Relaxed crystal structures

TaOs3 (Pm-3m), relaxed in r2SCAN:
{"group": "Pm-3m", "cell": {"a": 3.906}, "sites": [["Ta", "1a", 0, 0, 0], ["Os", "3c", 0, 0.5, 0.5]]}

TaNi (Pm-3m), relaxed in r2SCAN:
{"group": "Pm-3m", "cell": {"a": 3.058}, "sites": [["Ta", "1a", 0, 0, 0], ["Ni", "1b", 0.5, 0.5, 0.5]]}
